Relaxed surfaces of LaAlI6 (P-1)

Miller indices refer to the conventional cell with roughly a = 10.3 Å, b = 11.2 Å, c = 7.7 Å, alpha = 79.5°, beta = 109.5°, gamma = 75.8°. A slab's termination, or an adsorbate's site, needn't be the most stable one. Unless it was free, the lattice is the bulk crystal's, which may come from another functional.

A (010) slab (2 Al, 12 I and 2 La atoms), relaxed in r2SCAN:
16
Lattice="7.7392 0 0 -3.4414 9.8285 0 0 0 25.5224" pbc="T T F"
I -1.48 8.769 7.821
I 3.5 6.3 9.792
Al -2.921 8.518 9.819
I 6.503 0.571 10.061
I 2.659 2.615 10.783
I -0.869 4.47 11.427
I -1.564 8.645 12.024
La 4.009 4.713 12.746
La 0.28 1.723 12.776
I 2.411 7.62 13.499
I 5.158 1.967 14.095
I 1.629 3.822 14.739
I 5.524 5.865 15.462
I 0.788 0.137 15.73
Al 3.768 7.747 15.703
I 2.327 7.496 17.702

A (1-10) slab (4 Al, 24 I and 4 La atoms), relaxed in r2SCAN with the first 14 atoms held:
32
Lattice="7.7392 0 0 1.2972 16.6742 0 0 0 26.0878" pbc="T T F"
Al 2.913 11.304 10.498
La 3.157 15.516 10.924
I 0.515 1.703 11.161
I 7.567 6.415 11.193
I 6.025 16.51 11.803
I 4.229 9.545 11.856
I 1.561 12.777 12.148
I 5.331 12.881 13.94
I 2.664 16.113 14.232
I 0.867 9.148 14.285
I 5.767 2.568 14.895
I 5.08 7.281 14.927
La 3.735 10.142 15.164
Al 3.979 14.354 15.589
I 7.133 3.863 7.732
I 3.115 0.186 8.105
I 4.728 7.206 8.143
I 8.556 15.196 8.676
I 1.453 10.291 8.779
La 5.802 1.303 9.239
Al 5.981 5.515 9.477
I 4.667 12.943 9.519
I 4.312 3.852 10.625
I 1.283 5.132 15.463
Al 7.353 3.469 16.611
I 2.225 12.715 16.568
La 7.532 7.681 16.849
I 5.44 15.367 17.309
I 6.075 10.462 17.412
I 0.867 1.778 17.945
I 2.48 8.798 17.983
I 6.201 5.12 18.356

A (01-1) slab (6 Al, 36 I and 6 La atoms), relaxed in r2SCAN with the first 32 atoms held:
48
Lattice="10.4136 0 0 -0.2287 14.69 0 0 0 35.8961" pbc="T T F"
I 1.412 9.772 12.983
La 7.063 3.587 13.768
I 8.592 6.364 13.761
I 2.231 14.221 13.94
I 6.48 0.384 14.418
I 10.041 2.518 14.587
I 3.794 3.444 14.682
Al 4.121 0.952 15.313
Al 1.177 9.382 15.42
I 1.505 6.89 16.051
I 5.671 7.817 16.146
I 9.232 9.95 16.315
I 2.839 10.803 16.794
I 7.12 3.97 16.972
La 8.649 6.747 16.966
I 3.886 0.562 17.75
I 9.497 0.249 18.146
La 4.505 8.754 18.93
I 6.034 11.531 18.924
I 10.315 4.698 19.103
I 3.922 5.551 19.581
I 7.483 7.685 19.75
I 1.236 8.612 19.845
Al 1.564 6.119 20.476
Al 9.033 14.55 20.583
I 9.361 12.057 21.214
I 3.113 12.984 21.309
I 6.903 0.427 21.478
I 0.51 1.28 21.956
I 4.563 9.137 22.135
La 6.091 11.914 22.129
I 1.328 5.729 22.913
I 4.085 4.815 7.749
Al 3.769 4.278 10.142
I 0.141 13.848 10.383
I 3.992 1.745 10.629
I 8.292 2.577 11.007
I 1.385 4.833 10.987
I 5.418 5.605 11.624
La 0.887 1.676 11.85
La 1.854 13.825 24.046
I 7.736 9.896 24.272
I 1.356 10.668 24.909
I 4.863 12.925 24.889
I 9.163 13.757 25.267
I 2.6 1.654 25.513
Al 9.385 11.223 25.754
I 9.07 10.686 28.147
